Relaxed structures from a DFT study of these cases:
- MoF6 adsorbed on amorphous Si3N4 with 4.3 NH2 and 4.3 NH per nm²
- the reaction MoF6 → MoF5* + F* (opening one of the surface's Si-N bonds) on amorphous Si3N4 with 4.3 NH2 and 4.3 NH per nm²
- the reaction N-H* + MoF6 → N-MoF5* + HF on amorphous Si3N4 with 4.3 NH2 and 4.3 NH per nm²

They can include metastable forms and reference structures, such as a clean host or a free molecule. Learned potentials proposed many of the starting structures, and made any amorphous part.

A slab (F5H27MoN46Si31), relaxed in r2SCAN+rVV10 with the first 39 atoms held:
110
Lattice="10.7284 0 0 0.5929 10.8538 0 0 0 27.5" pbc="T T F"
H 2.188 4.547 6
H 5.754 2.33 6.18
H 10.494 4.261 6.169
H 3.997 7.335 6.398
H 6.981 8.052 6.417
H 3.483 2.948 6.589
H 6.258 10.457 6.727
H 5.228 4.859 6.786
Si 1.007 4.577 6.898
H 1.956 8.568 7.009
H 10.335 1.802 7.178
N 3.734 6.919 7.282
Si 5.192 1.868 7.478
N 3.711 2.662 7.536
N 8.811 6.255 7.483
H 2.967 10.382 7.474
N 5.474 0.144 7.553
H 8.732 0.884 7.605
H 11.187 8.916 7.608
N 0.959 6.191 7.706
Si 7.428 7.49 7.714
N 8.138 0.096 7.828
Si 4.791 5.75 7.882
Si 2.231 7.385 7.867
N 10.335 8.554 8.019
N 1.193 3.546 8.275
Si 10.277 6.88 8.401
N 3.258 10.443 8.433
Si 10.619 2.415 8.501
N 6.178 6.616 8.522
Si 6.697 0.455 8.707
N 6.376 2.136 8.839
Si 2.889 3.427 8.774
Si 9.291 9.658 8.783
Si 8.696 4.95 8.914
N 7.897 8.588 8.904
N 9.094 3.269 8.985
N 3.942 4.813 9.137
N 2.371 7.853 9.543
Si 2.26 0.793 9.617
N 0.539 1.14 9.563
Si 3.488 9.263 9.631
Si 7.495 3.03 9.843
N 9.808 5.957 9.79
N 7.275 4.743 9.892
N 3.08 2.261 9.994
N 4.978 8.625 10.002
Si 6.637 8.916 10.042
Si 6.425 6.204 10.217
N 7.098 10.531 10.342
N 9.639 10.52 10.316
Si 3.929 5.1 10.82
N 3.427 10.561 10.806
Si 10.52 0.266 10.899
Si 1.957 7.087 11.099
N 7.04 7.588 11.098
N 5.01 6.29 11.24
N 2.291 5.348 11.252
N 7.784 2.466 11.465
Si 10.022 5.761 11.457
Si 8.416 10.336 11.513
Si 3.665 2.444 11.614
N 4.63 3.798 11.606
Si 4.694 7.946 11.623
N 0.961 9.676 11.601
N 11.108 7.054 11.78
N 10.523 4.129 11.864
N 3.025 7.995 12.145
N 4.74 1.267 12.237
N 10.476 1.359 12.267
Si 9.412 2.76 12.303
Si 1.46 4.225 12.311
Si 4.373 10.707 12.267
Si 10.626 8.59 12.436
N 8.948 8.86 12.377
H 5.053 4.045 12.496
N 8.72 6.027 12.523
Si 6.445 1.778 12.559
N 2.214 2.699 12.552
Si 7.899 7.509 12.561
N 5.257 9.279 12.589
Si 2.134 9.375 12.847
N 7.38 0.389 12.896
Si 1.261 1.403 13.239
H 8.575 5.317 13.235
N 2.935 10.841 13.307
H 5.741 9.115 13.466
H 1.094 6.004 13.733
H 7.877 10.689 13.734
N 6.191 2.836 13.865
N 8.993 3.228 13.915
N 1.585 5.116 13.89
N 0.845 8.837 13.875
N 6.994 7.619 14.03
H 6.839 3.549 14.156
H 6.294 6.909 14.216
F 4.249 5.607 14.265
H 8.462 2.54 14.437
H 5.325 2.824 14.38
H 9.843 3.4 14.446
H 0.945 8.238 14.681
N 0.76 1.876 14.807
H 7.545 7.756 14.867
F 3.386 3.362 15.052
H 10.743 1.32 15.207
Mo 2.79 5.094 15.347
H 1.498 1.975 15.492
F 2.114 6.802 15.667
F 1.681 4.329 16.618
F 3.955 5.553 16.746
